Relaxed point defects in CuAlSi2TeS5 (P2)

Each is one defect in a periodic cell, named by the atoms that it adds and removes. Nearby atoms may have rearranged, and its site needn't be the most stable one. Unless it was free, the lattice is the bulk crystal's, which may come from another functional.

Cu in place of one Te atom (Al5Cu6S25Si10Te4, charge +1), loosely relaxed in r2SCAN:
50
Lattice="2.8413 -5.3839 7.4398 7.9576 0 -7.2446 5.3995 10.7678 0.0976" pbc="T T T"
S 9.33 1.409 -5.992
S 11.945 9.539 -5.778
Si 10.635 5.376 -4.808
Si 5.278 0.096 -4.699
S 9.189 -1.109 -3.644
S 9.408 4.086 -3.578
Te 12.081 6.905 -3.488
S 9.371 9.507 -3.524
Cu 6.054 1.392 -2.776
Si 7.984 0.097 -2.304
Si 8.145 5.311 -2.336
Si 8.091 10.74 -2.331
Si 13.556 5.402 -2.173
S 4.084 1.331 -1.359
S 6.812 3.835 -1.332
S 6.843 -1.385 -1.18
S 9.387 1.265 -1.15
S 6.829 9.448 -1.166
S 9.384 6.614 -1.122
S 14.831 6.732 -1.05
S 12.294 4.073 -1.016
Cu 5.404 -0.015 0.018
Al 2.733 2.731 -0.009
Cu 5.443 5.293 -0.026
Al 8.097 2.616 0.128
Al 8.081 8.029 0.121
Cu 10.769 -5.359 0.196
Al 8.135 -2.721 0.173
Cu 10.783 -0.031 0.215
Cu 10.855 5.39 0.243
Al 13.551 2.723 0.318
S 3.895 -1.294 1.335
S 3.991 4.057 1.309
S 6.747 6.651 1.343
S 6.781 1.28 1.406
S 9.315 4.027 1.428
S 6.841 -4.032 1.508
S 9.385 -1.386 1.526
S 12.202 1.324 1.513
Si 2.607 0.083 2.428
Si 8.019 5.369 2.526
Si 8.066 -0.009 2.564
Te 4.094 -3.849 3.71
S 6.799 -1.223 3.817
Te 4.112 1.567 3.755
S 6.811 4.13 3.809
Te 9.535 1.514 3.872
Si 5.58 0.063 5.073
S 4.289 -1.317 6.131
S 6.87 1.357 6.227

Cu in place of one Te atom (Al5Cu6S25Si10Te4, charge -3), loosely relaxed in r2SCAN:
50
Lattice="2.8413 -5.3839 7.4398 7.9576 0 -7.2446 5.3995 10.7678 0.0976" pbc="T T T"
S 9.284 1.422 -6.094
S 11.815 9.567 -5.797
Si 10.575 5.362 -4.793
S 9.104 -0.93 -3.576
S 9.249 9.547 -3.645
S 9.383 4.096 -3.482
Te 12.042 6.891 -3.485
Cu 6.042 1.59 -3.15
Si 2.743 -0.043 -2.389
Si 7.859 0.439 -2.294
Si 8.116 5.329 -2.214
Si 13.486 5.333 -2.185
S 4.119 1.249 -1.261
S 6.825 -1.277 -1.224
S 6.832 9.416 -1.152
S 12.234 3.986 -1.06
S 9.359 6.694 -1.103
S 14.759 6.66 -1.104
S 9.434 1.335 -0.996
S 6.872 3.975 -1.047
Al 2.726 2.735 -0.093
Al 8.034 -2.708 0.033
Cu 10.935 -0.069 0.076
Cu 10.734 5.298 0.148
Cu 5.393 5.426 0.068
Cu 5.4 -0.119 0.173
Al 8.089 8.074 0.198
Al 8.089 2.533 0.294
Cu 16.117 5.355 0.275
Al 13.538 2.725 0.36
S 9.535 -1.521 1.256
S 3.934 4.096 1.294
S 12.059 6.733 1.312
S 3.834 -1.274 1.446
S 12.154 1.301 1.529
S 9.325 4.026 1.515
S 6.796 6.706 1.466
S 6.86 1.054 1.575
Si 2.53 0.192 2.486
Si 8.231 -0.401 2.57
Si 8.066 5.393 2.607
Si 8.012 -5.088 2.661
Te 4.109 -3.82 3.815
S 7.416 -1.892 3.779
Te 3.93 1.692 3.762
S 6.794 4.11 3.789
Te 9.464 1.352 3.866
Si 5.904 0.153 4.81
S 4.478 -1.237 6.012
S 6.942 1.544 6.353

Cu in place of one Al atom (Al4Cu6S25Si10Te5, charge -2), loosely relaxed in r2SCAN:
50
Lattice="2.8413 -5.3839 7.4398 7.9576 0 -7.2446 5.3995 10.7678 0.0976" pbc="T T T"
S 9.346 1.274 -5.919
S 11.893 9.402 -5.896
Si 10.673 5.369 -4.807
Te 6.678 1.506 -3.571
S 9.337 9.48 -3.591
S 9.417 -1.276 -3.467
S 9.383 4.156 -3.517
Te 12.081 6.935 -3.436
Si 2.799 -0.012 -2.322
Si 8.159 -0.02 -2.276
Si 8.137 5.387 -2.277
Si 13.544 5.39 -2.168
S 4.004 1.265 -1.222
S 6.836 4.066 -1.156
S 6.853 9.379 -1.179
S 6.885 -1.353 -1.138
S 9.41 1.331 -1.141
S 12.256 4.035 -1.065
S 9.402 6.695 -1.108
S 14.837 6.651 -0.991
Cu 5.354 -0.043 0.067
Cu 10.858 -0.01 0.129
Cu 2.707 2.659 0.057
Al 8.081 2.658 0.127
Cu 5.343 5.388 0.137
Cu 5.451 10.71 0.145
Al 8.139 -2.736 0.158
Al 13.494 2.624 0.236
Cu 10.809 5.364 0.195
Al 8.098 8.057 0.169
S 6.799 -4.072 1.425
S 3.95 -1.367 1.383
S 9.378 -1.32 1.436
S 6.781 1.299 1.388
S 9.332 4.045 1.44
S 3.942 4.07 1.376
S 6.784 6.704 1.431
S 12.182 1.321 1.53
Si 2.61 0.018 2.44
Si 8.054 -0.007 2.544
Si 8.068 5.403 2.576
Si 13.456 5.351 2.668
Te 4.135 1.54 3.7
Te 4.145 -3.878 3.796
S 6.827 -1.235 3.8
S 6.825 4.139 3.815
Te 9.514 1.533 3.852
Si 5.511 -0.013 5.075
S 4.311 -1.339 6.147
S 6.846 1.324 6.188

Cu in place of one Al atom (Al4Cu6S25Si10Te5, charge -1, atomic moments summing to 0.8 μB), loosely relaxed in r2SCAN:
50
Lattice="2.8413 -5.3839 7.4398 7.9576 0 -7.2446 5.3995 10.7678 0.0976" pbc="T T T"
S 9.367 1.274 -5.891
S 11.911 9.409 -5.898
Si 10.634 5.388 -4.777
Te 6.68 1.499 -3.57
S 9.361 9.473 -3.587
S 9.403 -1.283 -3.465
S 9.365 4.151 -3.506
Te 12.076 6.929 -3.433
Si 2.769 -0.03 -2.373
Si 8.166 -0.021 -2.253
Si 8.124 5.387 -2.263
Si 13.545 5.387 -2.164
S 3.982 1.267 -1.249
S 6.851 9.391 -1.181
S 6.871 -1.35 -1.138
S 9.421 1.323 -1.129
S 12.255 4.035 -1.064
S 6.824 4.057 -1.147
S 9.4 6.693 -1.106
S 14.84 6.662 -0.999
Cu 2.698 2.638 0.049
Cu 0.071 -0.039 0.051
Cu 5.341 -0.026 0.054
Cu 10.89 -0.024 0.127
Al 8.084 2.663 0.136
Al 8.138 -2.736 0.155
Al 13.5 2.632 0.235
Cu 5.321 5.375 0.152
Cu 10.807 5.362 0.195
Al 8.094 8.049 0.166
S 6.799 -4.073 1.421
S 3.95 -1.361 1.381
S 9.386 -1.327 1.431
S 6.781 1.298 1.391
S 9.333 4.047 1.446
S 3.891 4.077 1.387
S 6.771 6.705 1.429
S 12.175 1.332 1.527
Si 2.638 -0.006 2.481
Si 8.069 -0.003 2.536
Si 13.454 5.348 2.645
Si 8.053 5.396 2.567
Te 4.138 1.542 3.712
Te 4.136 -3.876 3.776
S 6.84 -1.236 3.787
S 6.818 4.136 3.815
Te 9.519 1.535 3.852
Si 5.561 0.006 5.054
S 4.352 -1.326 6.124
S 6.866 1.33 6.194

Cu in place of one Si atom (Al5Cu6S25Si9Te5, charge -3), loosely relaxed in r2SCAN:
50
Lattice="2.8413 -5.3839 7.4398 7.9576 0 -7.2446 5.3995 10.7678 0.0976" pbc="T T T"
S 9.393 1.319 -5.959
S 11.885 9.412 -5.909
Cu 10.552 5.326 -4.835
S 9.375 -1.226 -3.553
Te 6.684 1.527 -3.631
S 9.355 9.499 -3.575
Te 12.103 6.9 -3.467
S 9.337 4.019 -3.404
Si 2.748 -0.023 -2.388
Si 8.127 0.016 -2.281
Si 8.167 5.223 -2.281
Si 13.526 5.498 -2.221
S 4.021 1.279 -1.266
S 6.838 -1.313 -1.168
S 6.86 9.413 -1.161
S 9.388 1.275 -1.111
S 6.794 4.033 -1.082
S 12.307 4.079 -1.107
S 9.387 6.679 -1.14
S 14.879 6.709 -0.979
Al 8.108 -2.726 0.105
Cu 5.41 0.003 0.102
Al 2.822 2.716 0.079
Al 8.086 2.661 0.141
Cu 5.337 5.354 0.138
Cu 10.808 5.351 0.135
Al 8.112 8.008 0.135
Cu 5.419 10.738 0.129
Cu 10.859 0.012 0.213
Al 13.382 2.62 0.262
S 4.087 3.908 1.34
S 3.95 -1.337 1.352
S 9.334 -1.334 1.428
S 6.788 1.32 1.449
S 9.357 4.044 1.441
S 6.777 6.714 1.418
S 12.05 1.445 1.478
S 12.179 6.7 1.478
Si 2.675 0.033 2.464
Si 8.047 5.376 2.539
Si 8.074 0.001 2.574
Si 13.453 5.366 2.621
Te 4.132 -3.87 3.749
S 6.798 -1.238 3.811
Te 4.137 1.546 3.79
Te 9.533 1.466 3.912
S 6.883 4.164 3.852
Si 5.574 0.006 5.115
S 4.308 -1.375 6.186
S 6.838 1.318 6.244

Cu in place of one Si atom (Al5Cu6S25Si9Te5, charge -2, atomic moments summing to 0.7 μB), loosely relaxed in r2SCAN:
50
Lattice="2.8413 -5.3839 7.4398 7.9576 0 -7.2446 5.3995 10.7678 0.0976" pbc="T T T"
S 9.38 1.32 -5.96
S 11.901 9.417 -5.909
Cu 10.509 5.299 -4.898
Te 6.694 1.528 -3.612
S 9.367 9.498 -3.573
S 9.378 -1.235 -3.537
Te 12.013 6.848 -3.484
S 9.438 4.083 -3.323
Si 2.747 -0.03 -2.392
Si 8.135 0.012 -2.273
Si 8.175 5.282 -2.247
Si 13.532 5.451 -2.205
S 4.024 1.264 -1.268
S 6.846 -1.337 -1.178
S 6.844 9.415 -1.171
S 9.395 1.284 -1.107
S 6.81 4.035 -1.105
S 12.289 4.082 -1.095
S 9.387 6.709 -1.095
S 14.852 6.719 -1.019
Al 8.114 -2.719 0.125
Cu 5.413 -0.016 0.098
Al 2.809 2.69 0.052
Al 8.086 2.658 0.147
Cu 5.344 5.341 0.12
Cu 5.406 10.755 0.104
Cu 10.879 0.023 0.211
Al 13.417 2.632 0.245
Cu 10.801 5.361 0.163
Al 8.08 8.034 0.157
S 4.077 3.899 1.313
S 6.794 -4.069 1.393
S 3.938 -1.333 1.359
S 9.355 -1.331 1.433
S 6.788 1.308 1.441
S 6.751 6.706 1.431
S 12.059 1.478 1.47
S 9.35 4.042 1.45
Si 2.664 0.033 2.465
Si 8.045 5.378 2.542
Si 8.078 -0.003 2.573
Si 13.466 5.37 2.631
Te 4.134 -3.878 3.743
S 6.808 -1.243 3.81
Te 4.138 1.544 3.783
S 6.867 4.154 3.845
Te 9.54 1.474 3.904
Si 5.577 -0.001 5.103
S 4.306 -1.376 6.175
S 6.845 1.316 6.228

Al in place of one S atom (Al6Cu5S24Si10Te5, charge +1), relaxed in r2SCAN:
50
Lattice="2.8413 -5.3839 7.4398 7.9576 0 -7.2446 5.3995 10.7678 0.0976" pbc="T T T"
S 9.346 1.445 -5.901
S 11.991 9.47 -5.862
Si 10.471 5.085 -4.99
Al 8.515 3.635 -4.271
S 9.376 -1.204 -3.528
Te 11.823 6.668 -3.513
S 9.506 9.553 -3.507
Te 6.662 1.587 -3.396
Si 2.753 -0.022 -2.389
Si 8.231 0.029 -2.197
Si 7.977 5.074 -2.21
Si 13.487 5.344 -2.205
S 4.023 1.262 -1.223
S 6.858 9.433 -1.159
S 6.948 -1.326 -1.118
S 9.445 1.415 -1.102
S 9.285 6.514 -1.124
S 14.816 6.682 -1.111
S 12.251 4.034 -1.013
S 6.659 3.959 -0.923
Al 2.752 2.689 -0.048
Al 8.199 -2.765 0.134
Cu 5.405 -0.059 0.117
Cu 10.85 0.078 0.145
Al 8.07 7.974 0.137
Cu 10.782 5.364 0.216
Cu 5.392 5.51 0.174
Al 8.082 2.676 0.254
Al 13.548 2.691 0.271
S 4.046 3.982 1.237
S 3.909 -1.331 1.34
S 6.831 -4.031 1.413
S 6.814 1.234 1.444
S 9.488 -1.291 1.507
S 12.22 1.344 1.481
S 9.36 4.039 1.536
S 6.754 6.754 1.53
Si 2.684 0.028 2.48
Si 8.044 5.387 2.603
Si 13.509 5.416 2.615
Si 8.078 0.051 2.672
Te 4.147 1.588 3.741
Te 4.158 -3.85 3.756
S 6.826 -1.24 3.849
S 6.832 4.108 3.839
Te 9.588 1.494 3.95
Si 5.598 0.051 5.093
S 4.287 -1.313 6.137
S 6.889 1.36 6.217
Cu 2.861 -5.348 7.419

Al in place of one S atom (Al6Cu5S24Si10Te5, charge +3), relaxed in r2SCAN:
50
Lattice="2.8413 -5.3839 7.4398 7.9576 0 -7.2446 5.3995 10.7678 0.0976" pbc="T T T"
S 9.386 1.421 -6.083
S 12.009 9.464 -5.86
Si 10.363 5.065 -4.943
Al 8.479 3.217 -4.846
S 9.389 -1.166 -3.568
Te 6.706 1.63 -3.454
S 9.539 9.566 -3.522
Te 11.672 6.606 -3.413
Si 2.781 -0.025 -2.397
Si 8.251 0.046 -2.217
Si 13.425 5.295 -2.196
Si 7.427 5.69 -1.376
S 4.096 1.26 -1.267
S 6.907 -1.293 -1.203
S 14.765 6.666 -1.181
S 6.88 9.431 -1.151
S 9.482 1.421 -1.134
S 6.7 3.77 -0.978
S 12.217 4 -0.963
S 9.253 6.611 -0.851
Al 2.837 2.743 -0.165
Al 8.116 -2.788 0.021
Cu 5.466 -0.017 0.117
Cu 10.875 0.039 0.074
Cu 5.485 5.49 0.08
Al 8.183 2.604 0.323
Al 13.562 2.679 0.287
Cu 10.815 5.319 0.344
Al 8.056 8.151 0.334
S 4.01 4.068 1.223
S 9.452 -1.338 1.345
S 6.819 -4 1.421
S 3.979 -1.232 1.428
S 12.187 1.304 1.445
S 6.886 1.195 1.505
S 9.363 4.014 1.607
S 6.714 6.758 1.597
Si 2.721 0.098 2.526
Si 13.509 5.42 2.574
Si 8.131 -0.041 2.684
Si 8.021 5.357 2.672
Te 4.179 1.682 3.727
Te 4.148 -3.862 3.772
S 6.769 4.07 3.834
S 6.878 -1.26 3.892
Te 9.901 1.308 3.865
Si 5.616 0.09 5.047
S 4.312 -1.301 6.047
S 6.929 1.389 6.173
Cu 8.186 5.381 7.423

Al in place of one S atom (Al6Cu5S24Si10Te5, charge -1), loosely relaxed in r2SCAN:
50
Lattice="2.8413 -5.3839 7.4398 7.9576 0 -7.2446 5.3995 10.7678 0.0976" pbc="T T T"
S 9.273 1.394 -6.115
S 11.976 9.493 -5.953
Si 10.476 5.194 -5.017
Al 9.455 3.45 -3.563
Te 11.868 6.771 -3.555
S 9.529 9.592 -3.564
S 9.286 -1.154 -3.538
Te 6.763 1.682 -3.512
Te 11.66 1.793 -3.351
Si 2.809 0.003 -2.403
Si 13.455 5.402 -2.263
Si 8.111 0.049 -2.193
Si 8.218 5.054 -2.052
S 6.786 -1.321 -1.173
S 4.068 1.284 -1.227
S 14.762 6.731 -1.172
S 6.903 9.403 -1.244
S 12.246 4.091 -1.046
S 9.369 6.643 -0.997
S 9.306 1.299 -0.92
S 6.743 3.989 -0.872
Al 2.736 2.73 -0.089
Al 8.098 -2.719 0.058
Cu 10.913 -0.029 0.114
Al 13.581 2.674 0.147
Cu 5.391 5.604 0.074
Cu 5.409 -0.001 0.197
Al 8.097 8.079 0.205
Cu 10.772 5.338 0.263
Al 7.99 2.61 0.39
S 4.027 4.099 1.131
S 6.824 -4.047 1.382
S 9.412 -1.409 1.357
S 12.214 1.392 1.369
S 3.87 -1.226 1.455
S 6.781 6.771 1.515
S 9.354 3.996 1.587
S 6.765 1.204 1.666
Si 8.163 -5.298 2.488
Si 2.528 0.168 2.455
Si 8.164 -0.158 2.633
Si 8.056 5.4 2.603
Te 4.167 -3.836 3.758
S 6.793 4.141 3.798
S 7.035 -1.413 3.906
Te 9.755 1.259 3.902
Si 5.629 0.048 4.837
S 4.336 -1.315 6.048
S 6.928 1.41 6.088
Cu 8.236 5.399 7.364

Al in place of one S atom (Al6Cu5S24Si10Te5, charge -3), loosely relaxed in r2SCAN:
50
Lattice="2.8413 -5.3839 7.4398 7.9576 0 -7.2446 5.3995 10.7678 0.0976" pbc="T T T"
S 9.34 1.392 -6.223
S 11.909 9.419 -5.935
Si 10.457 5.119 -4.994
Si 5.287 -0.001 -4.69
Te 7.131 2.006 -3.656
S 9.313 -1.059 -3.561
S 9.171 9.35 -3.614
Al 9.389 3.463 -3.473
Te 11.826 6.744 -3.535
Te 11.641 1.927 -3.399
Si 8.153 0.233 -2.262
Si 8.138 10.626 -2.302
Si 13.405 5.372 -2.233
Si 8.269 5.043 -1.949
S 4.099 1.21 -1.354
S 6.823 -1.219 -1.285
S 14.697 6.711 -1.155
S 6.819 9.38 -1.119
S 12.229 4.05 -1.006
S 9.367 1.382 -0.89
S 9.373 6.685 -0.904
S 6.733 4.04 -0.775
Al 2.796 2.702 -0.199
Al 7.994 -2.724 0.046
Cu 10.954 -0.037 0.049
Cu 5.437 0.005 0.147
Al 13.628 2.632 0.145
Cu 5.367 5.682 0.113
Cu 16.071 5.389 0.203
Cu 10.816 5.358 0.331
Al 8.097 8.107 0.275
Al 7.988 2.619 0.413
S 4.017 4.083 1.092
S 9.404 -1.386 1.223
S 6.815 -4.037 1.421
S 12.246 1.327 1.351
S 3.907 -1.192 1.471
S 9.328 4.012 1.61
S 6.761 6.806 1.578
S 6.791 1.172 1.678
Si 2.562 0.243 2.425
Si 8.217 -0.218 2.608
Si 8.027 5.403 2.63
Te 4.125 -3.886 3.827
S 6.751 4.132 3.8
S 7.128 -1.497 3.879
Te 9.823 1.192 3.881
Si 5.667 0.028 4.688
S 4.385 -1.318 5.983
S 6.93 1.394 6.03

Al in place of one S atom (Al6Cu5S24Si10Te5, charge +2, atomic moments summing to 0.6 μB), relaxed in r2SCAN:
50
Lattice="2.8413 -5.3839 7.4398 7.9576 0 -7.2446 5.3995 10.7678 0.0976" pbc="T T T"
S 9.342 1.472 -6.047
S 12.018 9.481 -5.893
Si 10.411 5.049 -5.008
Al 8.414 3.405 -4.796
S 9.348 -1.131 -3.553
Te 11.668 6.608 -3.458
S 9.559 9.569 -3.535
Te 6.679 1.681 -3.443
Si 2.798 -0.044 -2.389
Si 8.222 0.09 -2.202
Si 13.408 5.289 -2.225
Si 7.328 5.812 -1.258
S 6.875 -1.273 -1.207
S 4.089 1.24 -1.235
S 14.745 6.656 -1.207
S 6.887 9.395 -1.176
S 9.477 1.42 -1.1
S 12.203 4.016 -0.97
S 6.757 3.776 -0.923
S 9.285 6.608 -0.831
Al 2.825 2.727 -0.147
Al 8.08 -2.806 -0.023
Cu 10.877 0.018 0.055
Cu 5.46 5.573 0.135
Cu 5.458 -0.021 0.164
Al 13.594 2.698 0.225
Al 8.047 8.097 0.331
Al 8.189 2.633 0.358
Cu 10.794 5.316 0.359
S 4.049 4.045 1.193
S 9.41 -1.371 1.268
S 6.818 -4.008 1.414
S 3.922 -1.222 1.433
S 12.25 1.296 1.365
S 6.891 1.202 1.536
S 9.394 4 1.673
S 6.733 6.774 1.709
Si 2.671 0.123 2.515
Si 13.532 5.437 2.572
Si 8.127 -0.086 2.66
Si 8.042 5.354 2.703
Te 10.121 0.947 3.732
Te 4.156 1.674 3.733
Te 4.168 -3.869 3.806
S 6.769 4.057 3.84
S 6.842 -1.282 3.869
Si 5.609 0.084 5.027
S 4.321 -1.309 6.047
S 6.939 1.396 6.111
Cu 8.23 5.398 7.408

Al in place of one Te atom (Al6Cu5S25Si10Te4, charge +1), loosely relaxed in r2SCAN:
50
Lattice="2.8413 -5.3839 7.4398 7.9576 0 -7.2446 5.3995 10.7678 0.0976" pbc="T T T"
S 9.185 1.254 -5.875
S 11.893 9.445 -5.931
Si 10.558 5.353 -4.713
Al 7.315 1.655 -4.321
S 9.381 -1.212 -3.478
S 9.295 4.031 -3.487
S 9.622 9.787 -3.535
Te 12.023 6.902 -3.431
Si 2.807 0.09 -2.415
Si 8.274 0.291 -2.338
Si 8.056 5.276 -2.198
Si 13.519 5.36 -2.172
S 6.943 -1.112 -1.269
S 6.909 9.451 -1.267
S 6.801 3.851 -1.151
S 3.997 1.388 -1.141
S 12.237 4.002 -1.069
S 9.343 6.611 -1.128
S 14.803 6.714 -1.084
S 9.563 1.321 -0.94
Al 8.054 -2.66 0.007
Cu 5.414 -0.008 0.083
Al 2.616 2.706 0.085
Cu 5.377 5.273 0.122
Al 8.041 8.012 0.109
Al 8.141 2.61 0.245
Cu 10.764 5.316 0.171
Al 13.46 2.631 0.287
Cu 10.786 -0.12 0.374
S 3.914 -1.339 1.29
S 3.878 4.011 1.42
S 6.734 6.669 1.408
S 12.102 6.792 1.351
S 6.833 1.196 1.479
S 9.349 4.041 1.516
S 9.374 -1.581 1.626
S 12.139 1.3 1.61
Si 8.168 -5.109 2.378
Si 2.679 -0.07 2.495
Si 8.041 5.392 2.579
Si 8.032 -0.094 2.692
Te 4.12 -3.813 3.735
Te 4.127 1.502 3.747
S 6.809 4.122 3.819
S 6.749 -1.337 3.879
Te 9.48 1.454 3.945
Si 5.524 -0.042 5.124
S 4.188 -1.368 6.214
S 6.802 1.235 6.279
Cu 8.209 5.294 7.417

Al in place of one Te atom (Al6Cu5S25Si10Te4, charge -1), loosely relaxed in r2SCAN:
50
Lattice="2.8413 -5.3839 7.4398 7.9576 0 -7.2446 5.3995 10.7678 0.0976" pbc="T T T"
S 9.305 1.331 -5.978
S 11.915 9.421 -5.927
Si 10.597 5.365 -4.779
S 9.422 9.574 -3.593
S 9.291 -1.13 -3.544
S 9.372 4.085 -3.513
Te 12.072 6.901 -3.492
Al 6.302 1.918 -3.394
Si 2.795 -0.021 -2.428
Si 8.004 0.236 -2.34
Si 8.145 5.319 -2.226
Si 13.528 5.364 -2.183
S 4.096 1.307 -1.252
S 6.85 -1.301 -1.208
S 6.897 9.427 -1.197
S 6.883 3.974 -1.061
S 12.25 3.994 -1.098
S 9.407 6.656 -1.12
S 14.803 6.689 -1.073
S 9.449 1.295 -1.041
Al 2.708 2.667 0.007
Al 8.047 -2.725 0.076
Cu 5.433 -0.06 0.124
Cu 5.384 5.362 0.083
Al 8.116 8.042 0.145
Cu 10.804 -0.085 0.206
Al 8.154 2.582 0.248
Al 13.52 2.653 0.248
Cu 10.784 5.3 0.162
S 3.939 4.04 1.342
S 3.931 -1.324 1.363
S 6.791 6.703 1.42
S 12.134 6.683 1.389
S 9.398 -1.484 1.457
S 6.833 1.2 1.517
S 12.18 1.287 1.511
S 9.374 4.025 1.511
Si 8.16 -5.218 2.546
Si 2.611 0.023 2.462
Si 8.125 -0.149 2.61
Si 8.069 5.389 2.566
Te 4.088 1.542 3.746
Te 4.133 -3.848 3.767
S 6.82 4.128 3.795
Te 9.545 1.451 3.888
S 6.991 -1.394 3.96
Si 5.6 -0.012 5.018
S 4.299 -1.356 6.143
S 6.845 1.312 6.204
Cu 8.225 5.331 7.478

Al in place of one Te atom (Al6Cu5S25Si10Te4, charge -3), loosely relaxed in r2SCAN:
50
Lattice="2.8413 -5.3839 7.4398 7.9576 0 -7.2446 5.3995 10.7678 0.0976" pbc="T T T"
S 9.259 1.342 -6.033
S 11.9 9.571 -5.974
Si 10.365 5.524 -4.576
Al 6.662 2.034 -3.614
Te 12.208 7.088 -3.584
S 9.604 9.802 -3.558
S 9.156 -1.003 -3.526
S 8.571 3.398 -3.466
Si 2.867 0.101 -2.378
Si 13.513 5.477 -2.31
Si 7.941 0.324 -2.217
Si 7.921 4.938 -2.166
S 6.981 9.408 -1.291
S 6.78 -1.232 -1.17
S 12.26 4.085 -1.221
S 9.313 6.399 -1.245
S 4.056 1.361 -1.08
S 14.841 6.712 -1.148
S 9.376 1.278 -0.871
S 6.675 3.837 -0.752
Al 8.058 -2.713 -0.054
Al 2.671 2.83 0.094
Cu 10.754 5.252 0.121
Al 8.167 7.963 0.054
Cu 5.385 -0.043 0.228
Al 13.486 2.765 0.202
Cu 5.237 5.448 0.17
Cu 10.934 -0.006 0.257
Al 8.058 2.488 0.453
S 9.487 -1.557 1.272
S 12.113 6.727 1.272
S 3.84 -1.343 1.381
S 3.817 4.193 1.435
S 6.865 6.685 1.381
S 12.12 1.558 1.472
S 9.406 3.975 1.575
S 6.832 0.995 1.718
Si 8.219 -5.018 2.429
Si 2.555 0.107 2.484
Si 8.226 -0.427 2.639
Si 8.131 5.402 2.572
Te 4.192 -3.778 3.756
Te 3.905 1.651 3.814
S 6.851 4.166 3.765
S 7.568 -1.958 3.934
Te 9.536 1.238 3.93
Si 5.684 0.049 4.89
S 4.314 -1.276 6.148
S 6.85 1.454 6.237
Cu 8.293 5.341 7.379

Al in place of one Te atom (Al6Cu5S25Si10Te4, charge -2, atomic moments summing to 0.6 μB), loosely relaxed in r2SCAN:
50
Lattice="2.8413 -5.3839 7.4398 7.9576 0 -7.2446 5.3995 10.7678 0.0976" pbc="T T T"
S 9.234 1.342 -5.996
S 11.888 9.554 -5.941
Si 10.485 5.415 -4.752
Al 6.794 2.129 -3.838
S 9.6 9.821 -3.579
S 9.208 -1.04 -3.532
Te 12.052 6.964 -3.495
S 8.748 3.633 -3.442
Si 2.848 0.093 -2.39
Si 8.027 0.375 -2.311
Si 13.49 5.399 -2.241
Si 7.885 5.037 -2.099
S 6.831 -1.171 -1.25
S 6.947 9.424 -1.279
S 9.269 6.445 -1.162
S 4.043 1.344 -1.096
S 12.22 4.036 -1.139
S 14.801 6.7 -1.15
S 9.413 1.31 -0.89
S 6.68 3.837 -0.763
Al 8.046 -2.675 -0.068
Al 2.633 2.771 0.038
Al 8.105 7.997 0.1
Cu 5.402 -0.062 0.181
Cu 10.898 -0.054 0.228
Cu 10.731 5.264 0.166
Cu 5.274 5.466 0.16
Al 13.476 2.73 0.268
Al 8.07 2.488 0.447
S 9.502 -1.58 1.311
S 12.098 6.767 1.263
S 3.859 -1.336 1.366
S 3.863 4.117 1.37
S 6.809 6.707 1.444
S 12.112 1.429 1.529
S 9.374 3.983 1.6
S 6.837 0.978 1.684
Si 8.211 -4.992 2.409
Si 2.586 0.09 2.472
Si 8.093 5.403 2.605
Si 8.219 -0.4 2.667
Te 4.165 -3.779 3.764
Te 3.931 1.64 3.799
S 6.807 4.141 3.781
S 7.645 -1.973 3.936
Te 9.484 1.3 3.959
Si 5.709 0.045 4.89
S 4.308 -1.285 6.128
S 6.833 1.447 6.277
Cu 8.26 5.341 7.402

Al in place of one Cu atom (Al6Cu4S25Si10Te5, charge +2), loosely relaxed in r2SCAN:
50
Lattice="2.8413 -5.3839 7.4398 7.9576 0 -7.2446 5.3995 10.7678 0.0976" pbc="T T T"
S 9.321 1.312 -5.956
S 11.94 9.423 -5.9
Si 10.616 5.369 -4.77
Te 6.696 1.55 -3.563
S 9.339 -1.274 -3.544
S 9.393 4.116 -3.517
S 9.382 9.506 -3.526
Te 12.081 6.906 -3.45
Si 2.766 0.053 -2.407
Si 8.129 5.365 -2.277
Si 8.15 0.002 -2.243
Si 13.512 5.318 -2.206
S 6.853 -1.364 -1.166
S 4.022 1.295 -1.206
S 6.85 4.021 -1.17
S 9.429 1.308 -1.119
S 9.398 6.707 -1.136
S 6.818 9.423 -1.143
S 12.246 4.03 -1.047
S 14.827 6.689 -0.988
Al 2.72 2.721 -0.015
Cu 5.427 -0.031 0.11
Cu 5.397 5.335 0.08
Al 5.4 10.757 0.1
Al 8.082 -2.663 0.223
Cu 10.819 0.007 0.21
Al 8.098 2.649 0.151
Al 13.497 2.588 0.189
Cu 10.768 5.368 0.185
Al 8.094 7.962 0.204
S 3.935 -1.35 1.34
S 6.775 1.318 1.431
S 3.948 4.031 1.36
S 6.746 6.661 1.448
S 9.372 -1.316 1.482
S 12.202 1.339 1.545
S 9.353 4.036 1.459
S 12.173 6.684 1.509
Si 2.681 -0.057 2.508
Si 8.038 -5.324 2.611
Si 8.057 0.022 2.578
Si 8.057 5.354 2.562
Te 4.101 1.539 3.748
Te 4.103 -3.841 3.772
S 6.816 -1.261 3.796
Te 9.548 1.545 3.862
S 6.848 4.093 3.85
Si 5.579 -0.007 5.033
S 4.27 -1.324 6.152
S 6.874 1.288 6.182
